Relaxed surfaces of SrPt3Ga6 (P21/m)

Miller indices refer to the conventional cell with roughly a = 9.6 Å, b = 4.2 Å, c = 9.7 Å, beta = 97.6°. A slab's termination, or an adsorbate's site, needn't be the most stable one. Unless it was free, the lattice is the bulk crystal's, which may come from another functional.

A (10-1) slab (24 Ga, 12 Pt and 4 Sr atoms), relaxed in r2SCAN:
40
Lattice="4.2015 0 0 0 12.6469 0 0 0 29.2137" pbc="T T F"
Ga 1.05 4.15 8.173
Pt 3.151 5.524 8.43
Ga 1.05 6.951 8.565
Sr 1.05 10.957 8.594
Ga 3.151 0.809 9.256
Pt 1.05 2.131 9.62
Ga 3.151 3.548 10.145
Ga 3.151 8.989 10.186
Ga 3.151 6.291 10.806
Pt 3.151 11.379 10.895
Pt 1.05 7.783 10.962
Ga 1.05 0.253 11.315
Ga 1.05 10.153 11.994
Ga 1.05 3.068 12.05
Pt 3.151 4.461 12.635
Ga 1.05 5.894 12.636
Ga 3.151 12.406 13.131
Pt 1.05 1.184 13.704
Sr 3.151 8.299 13.669
Ga 3.151 2.496 14.35
Ga 1.05 10.446 14.864
Sr 1.05 4.644 15.545
Pt 3.151 11.759 15.509
Ga 1.05 0.536 16.083
Ga 3.151 7.049 16.578
Pt 1.05 8.481 16.579
Ga 3.151 2.79 17.22
Ga 3.151 9.874 17.163
Ga 3.151 0.042 17.898
Pt 1.05 1.563 18.319
Pt 3.151 5.16 18.252
Ga 1.05 6.651 18.407
Ga 1.05 3.953 19.028
Ga 1.05 9.395 19.069
Pt 3.151 10.811 19.594
Ga 1.05 12.133 19.957
Sr 3.151 1.985 20.62
Ga 3.151 5.992 20.648
Pt 1.05 7.418 20.784
Ga 3.151 8.792 21.041

A (001) slab (24 Ga, 12 Pt and 4 Sr atoms), relaxed in r2SCAN:
40
Lattice="4.2015 0 0 0 9.4853 0 0 0 33.0594" pbc="T T F"
Ga 3.151 5.609 7.867
Sr 1.05 3.164 8.051
Pt 1.05 6.929 8.258
Ga 1.05 9.455 8.686
Ga 3.151 7.865 9.479
Pt 3.151 0.945 9.725
Ga 3.151 3.419 10.328
Ga 1.05 6.123 10.535
Ga 1.05 1.378 11.257
Pt 1.05 3.903 11.586
Pt 3.151 6.779 11.825
Ga 3.151 9.251 12.128
Ga 3.151 4.595 13.007
Ga 1.05 7.11 13.291
Pt 1.05 0.196 13.61
Ga 1.05 2.776 13.865
Ga 3.151 1.077 14.749
Pt 3.151 3.551 15.223
Ga 1.05 5.079 15.462
Sr 3.151 7.541 15.74
Sr 1.05 1.945 17.319
Ga 3.151 4.406 17.597
Pt 1.05 5.934 17.837
Ga 1.05 8.409 18.311
Ga 3.151 6.709 19.195
Pt 3.151 9.289 19.449
Ga 3.151 2.375 19.769
Ga 1.05 4.89 20.053
Ga 1.05 0.234 20.932
Pt 1.05 2.707 21.234
Pt 3.151 5.582 21.473
Ga 3.151 8.107 21.802
Ga 3.151 3.362 22.525
Ga 1.05 6.066 22.731
Pt 1.05 8.54 23.335
Ga 1.05 1.621 23.58
Ga 3.151 0.03 24.373
Pt 3.151 2.556 24.802
Sr 3.151 6.321 25.008
Ga 1.05 3.876 25.192

A (10-2) slab (36 Ga, 18 Pt and 6 Sr atoms), relaxed in r2SCAN:
60
Lattice="4.2015 0 0 0 20.1525 0 0 0 28.458" pbc="T T F"
Sr 1.05 9.711 8.024
Ga 3.151 18.123 7.981
Ga 3.151 4.564 8.527
Ga 1.05 1.055 8.743
Ga 3.151 7.255 8.738
Pt 1.05 18.807 9.046
Pt 1.05 5.931 9.091
Ga 3.151 11.823 9.43
Ga 1.05 15.269 9.371
Pt 3.151 2.199 9.605
Ga 1.05 3.549 9.853
Pt 3.151 16.541 10.035
Pt 1.05 12.927 10.2
Pt 3.151 9.297 10.253
Ga 3.151 19.853 10.391
Ga 1.05 7.78 10.875
Ga 3.151 14.156 11.132
Ga 1.05 10.589 11.19
Ga 1.05 17.61 11.151
Sr 3.151 5.492 11.827
Sr 1.05 1.424 12.292
Ga 3.151 9.497 12.721
Ga 3.151 16.487 12.683
Ga 1.05 13.023 12.785
Ga 3.151 19.265 13.107
Pt 1.05 17.82 13.569
Ga 1.05 7.046 13.686
Pt 1.05 10.69 13.733
Pt 3.151 14.143 13.818
Ga 3.151 3.318 14.111
Ga 1.05 15.439 14.347
Pt 1.05 4.614 14.64
Pt 3.151 8.067 14.725
Ga 3.151 11.711 14.772
Pt 3.151 0.937 14.889
Ga 1.05 19.644 15.351
Ga 3.151 5.733 15.673
Ga 1.05 9.26 15.737
Ga 1.05 2.27 15.775
Sr 3.151 17.333 16.166
Sr 1.05 13.265 16.631
Ga 3.151 1.147 17.307
Ga 1.05 4.601 17.326
Ga 3.151 8.168 17.268
Ga 3.151 10.977 17.583
Ga 1.05 19.057 18.067
Pt 1.05 9.46 18.205
Pt 3.151 5.83 18.258
Pt 1.05 2.216 18.423
Ga 3.151 15.207 18.605
Pt 1.05 16.557 18.853
Ga 1.05 6.934 19.028
Ga 3.151 3.488 19.087
Pt 3.151 12.826 19.367
Pt 3.151 20.102 19.412
Ga 1.05 11.502 19.72
Ga 3.151 17.702 19.715
Ga 1.05 14.193 19.931
Sr 3.151 9.046 20.434
Ga 1.05 0.633 20.477

A (100) slab (24 Ga, 12 Pt and 4 Sr atoms), relaxed in r2SCAN with the first 19 atoms held:
40
Lattice="4.2015 0 0 0 9.6802 0 0 0 33.0311" pbc="T T F"
Pt 3.151 1.768 11.896
Ga 3.151 4.122 12.592
Ga 3.151 9.203 13.056
Ga 1.05 1.703 13.437
Ga 1.05 6.784 13.901
Pt 1.05 9.138 14.597
Pt 3.151 5.45 14.672
Ga 1.05 4.103 15.186
Ga 3.151 7.868 15.523
Sr 3.151 1.738 15.925
Ga 1.05 9.008 17.106
Ga 3.151 5.529 17.182
Pt 1.05 4.111 17.781
Pt 3.151 8.021 18.117
Ga 1.05 6.602 18.717
Ga 3.151 3.123 18.793
Sr 1.05 0.714 19.973
Ga 1.05 4.264 20.375
Ga 3.151 8.028 20.713
Ga 1.05 7.517 7.547
Ga 3.151 4.417 7.862
Pt 1.05 3.121 8.536
Pt 3.151 6.82 8.662
Ga 3.151 1.888 9.267
Ga 1.05 5.5 9.439
Sr 1.05 9.19 10.483
Ga 1.05 3.032 11.023
Ga 3.151 6.843 11.267
Pt 1.05 5.442 11.881
Pt 1.05 6.664 21.245
Pt 3.151 3.008 21.312
Ga 3.151 5.411 22.024
Ga 3.151 0.68 22.412
Ga 1.05 2.763 22.754
Ga 1.05 7.824 23.483
Pt 1.05 0.569 24.008
Ga 1.05 5.182 24.336
Pt 3.151 6.521 24.254
Ga 3.151 9.036 24.864
Sr 3.151 2.806 25.064
